Relaxed structures: BaCuGaP2

One point defect at a time was put into BaCuGaP2: Cu vacancy; Ga-on-Cu antisite; Ga vacancy. The perfect cell has 25 atoms. Its lattice was held, and the atoms relaxed.

BaCuGaP2 (I-4m2), relaxed in PBEsol (VASP):
{"group": "I-4m2", "cell": {"a": 3.904, "c": 13.059}, "sites": [["Ba", "2b", 0, 0, 0.5], ["Cu", "2c", 0, 0.5, 0.25], ["Ga", "2d", 0, 0.5, 0.75], ["P", "4e", 0, 0, 0.1394]]}

A neutral Cu vacancy in BaCuGaP2 (I-4m2), 25-atom cell, relaxed in PBEsol (VASP):
{"group": "I-4", "cell": {"a": 8.729, "c": 13.059}, "sites": [["Ba", "2b", 0, 0, 0.5], ["Ba", "8g", 0.0996, 0.6993, 0.0009], ["Cu", "8g", 0.0924, 0.1988, 0.2513], ["Ga", "2c", 0, 0.5, 0.25], ["Ga", "8g", 0.0966, 0.211, 0.7506], ["P", "4e", 0, 0, 0.1413], ["P", "8g", 0.1015, 0.7047, 0.6386], ["P", "8g", 0.1054, 0.6989, 0.359]]}

A neutral Ga-on-Cu antisite in BaCuGaP2 (I-4m2), 25-atom cell, relaxed in PBEsol (VASP):
{"group": "I-4", "cell": {"a": 8.729, "c": 13.059}, "sites": [["Ba", "2b", 0, 0, 0.5], ["Ba", "8g", 0.1023, 0.7025, 0.0022], ["Cu", "8g", 0.1034, 0.2031, 0.2449], ["Ga", "2c", 0, 0.5, 0.25], ["Ga", "2d", 0, 0.5, 0.75], ["Ga", "8g", 0.1056, 0.1839, 0.7487], ["P", "4e", 0, 0, 0.1361], ["P", "8g", 0.0932, 0.6983, 0.3633], ["P", "8g", 0.1007, 0.7016, 0.6448]]}

A neutral Ga vacancy in BaCuGaP2 (I-4m2), 25-atom cell, relaxed in PBEsol (VASP):
{"group": "I-4", "cell": {"a": 8.729, "c": 13.059}, "sites": [["Ba", "2b", 0, 0, 0.5], ["Ba", "8g", 0.0985, 0.6968, 0.008], ["Cu", "2d", 0, 0.5, 0.75], ["Cu", "8g", 0.0989, 0.2091, 0.2513], ["Ga", "8g", 0.0978, 0.1979, 0.7456], ["P", "4e", 0, 0, 0.1421], ["P", "8g", 0.1001, 0.6991, 0.3539], ["P", "8g", 0.1042, 0.6966, 0.6409]]}
